Relaxed crystal structures

EuBeP (P-6m2), relaxed in r2SCAN:
{"group": "P-6m2", "cell": {"a": 3.759, "c": 4.401}, "sites": [["Eu", "1a", 0, 0, 0], ["Be", "1d", "1/3", "2/3", 0.5], ["P", "1f", "2/3", "1/3", 0.5]]}

EuAlSi (P-6m2), relaxed in r2SCAN:
{"group": "P-6m2", "cell": {"a": 4.218, "c": 4.443}, "sites": [["Eu", "1a", 0, 0, 0], ["Al", "1d", "1/3", "2/3", 0.5], ["Si", "1f", "2/3", "1/3", 0.5]]}

EuCuZnP2 (P3m1), relaxed in r2SCAN:
{"group": "P3m1", "cell": {"a": 3.971, "c": 6.789}, "sites": [["Eu", "1a", 0, 0, 0], ["Cu", "1b", "1/3", "2/3", 0.6414], ["Zn", "1c", "2/3", "1/3", 0.3835], ["P", "1b", "1/3", "2/3", 0.2747], ["P", "1c", "2/3", "1/3", 0.737]]}

Eu2Be3SiP2 (P3m1), relaxed in r2SCAN:
{"group": "P3m1", "cell": {"a": 3.848, "c": 11.078}, "sites": [["Eu", "1a", 0, 0, 0.201], ["Eu", "1a", 0, 0, 0.8062], ["Be", "1b", "1/3", "2/3", 0.003], ["Si", "1c", "2/3", "1/3", 0.0049], ["P", "1b", "1/3", "2/3", 0.3762], ["Be", "1b", "1/3", "2/3", 0.5779], ["P", "1c", "2/3", "1/3", 0.6301], ["Be", "1c", "2/3", "1/3", 0.4292]]}

Eu2YBe2Si4 (P-3m1), relaxed in r2SCAN:
{"group": "P-3m1", "cell": {"a": 3.958, "c": 12.835}, "sites": [["Y", "1a", 0, 0, 0], ["Eu", "2c", 0, 0, 0.3225], ["Be", "2d", "1/3", "2/3", 0.1539], ["Si", "2d", "2/3", "1/3", 0.153], ["Si", "2d", "1/3", "2/3", 0.4792]]}

Eu2YBe2Si4 (Cmmm), relaxed in r2SCAN:
{"group": "Cmmm", "cell": {"a": 4.101, "b": 20.634, "c": 4.015}, "sites": [["Y", "2a", 0, 0, 0], ["Eu", "4j", 0, 0.1664, 0.5], ["Si", "4j", 0, 0.4432, 0.5], ["Be", "4i", 0, 0.3919, 0], ["Si", "4i", 0, 0.2817, 0]]}

LaEu2Be2Si4 (Amm2), relaxed in r2SCAN:
{"group": "Amm2", "cell": {"a": 4.444, "b": 11.907, "c": 6.883}, "sites": [["La", "2a", 0, 0, 0], ["Eu", "4d", 0, 0.3351, 0.005], ["Be", "4e", 0.5, 0.1671, 0.1704], ["Si", "4e", 0.5, 0.1728, 0.8428], ["Si", "2b", 0.5, 0, 0.3258], ["Si", "2b", 0.5, 0, 0.6699]]}

EuSi (Cmcm), relaxed in r2SCAN:
{"group": "Cmcm", "cell": {"a": 4.577, "b": 11.075, "c": 3.937}, "sites": [["Eu", "4c", 0, 0.1419, 0.25], ["Si", "4c", 0, 0.4345, 0.25]]}

Eu2LuBe2Si4 (Amm2), relaxed in r2SCAN:
{"group": "Amm2", "cell": {"a": 4.209, "b": 11.818, "c": 6.768}, "sites": [["Lu", "2a", 0, 0, 0], ["Eu", "4d", 0, 0.3346, 0.0074], ["Be", "4e", 0.5, 0.1657, 0.1729], ["Si", "4e", 0.5, 0.1705, 0.8492], ["Si", "2b", 0.5, 0, 0.3201], ["Si", "2b", 0.5, 0, 0.6742]]}
